Relaxed crystal structures

MnGeTe2 (I41/amd), relaxed in r2SCAN+rVV10:
{"group": "I4_1/amd", "origin": 1, "cell": {"a": 5.858, "c": 11.757}, "sites": [["Mn", "4a", 0, 0, 0], ["Ge", "4b", 0, 0, 0.5], ["Te", "8e", 0, 0, 0.2472]]}

MnSn3Te4 (Pm-3m), relaxed in r2SCAN+rVV10:
{"group": "Pm-3m", "cell": {"a": 6.21}, "sites": [["Mn", "1a", 0, 0, 0], ["Sn", "3c", 0, 0.5, 0.5], ["Te", "1b", 0.5, 0.5, 0.5], ["Te", "3d", 0.5, 0, 0]]}

MnGeTe2 (Pm), relaxed in r2SCAN+rVV10:
{"group": "Pm", "cell": {"a": 4.176, "b": 4.141, "c": 5.859, "beta": 90.45}, "sites": [["Mn", "1a", 0.005, 0, 0.997], ["Ge", "1b", 0.5452, 0.5, 0.4793], ["Te", "1b", 0.5029, 0.5, -0.0004], ["Te", "1a", 0.0027, 0, 0.4982]]}

MnGe3Te4 (R3m), relaxed in r2SCAN:
{"group": "R3m", "cell": {"a": 8.363, "c": 10.618}, "sites": [["Mn", "3a", 0, 0, 0.005], ["Ge", "9b", 0.5005, 0.4995, 0.0292], ["Te", "9b", 0.4989, 0.5011, 0.4986], ["Te", "3a", 0, 0, 0.4984]]}

MnGe3Te4 (Pm), relaxed in r2SCAN+rVV10:
{"group": "Pm", "cell": {"a": 4.254, "b": 4.157, "c": 11.828, "beta": 90.91}, "sites": [["Mn", "1a", 0.005, 0, 0.999], ["Te", "1b", 0.501, 0.5, 0.0014], ["Ge", "1b", 0.5574, 0.5, 0.2392], ["Te", "1a", 0.0003, 0, 0.2452], ["Ge", "1a", 0.0548, 0, 0.4991], ["Te", "1b", 0.4973, 0.5, 0.5019], ["Ge", "1b", 0.5515, 0.5, 0.7431], ["Te", "1a", -0.0061, 0, 0.756]]}

MnGe3Te4 (P3m1), relaxed in r2SCAN+rVV10:
{"group": "P3m1", "cell": {"a": 4.183, "c": 27.232}, "sites": [["Te", "1a", 0, 0, 0], ["Mn", "1c", "2/3", "1/3", 0.0604], ["Te", "1b", "1/3", "2/3", 0.1197], ["Mn", "1c", "2/3", "1/3", 0.1797], ["Te", "1a", 0, 0, 0.2389], ["Ge", "1b", "1/3", "2/3", 0.3042], ["Te", "1c", "2/3", "1/3", 0.3664], ["Ge", "1a", 0, 0, 0.4299], ["Te", "1b", "1/3", "2/3", 0.4927], ["Ge", "1c", "2/3", "1/3", 0.556], ["Te", "1a", 0, 0, 0.6189], ["Ge", "1b", "1/3", "2/3", 0.6825], ["Te", "1c", "2/3", "1/3", 0.7451], ["Ge", "1a", 0, 0, 0.8087], ["Te", "1b", "1/3", "2/3", 0.8712], ["Ge", "1c", "2/3", "1/3", 0.9343]]}
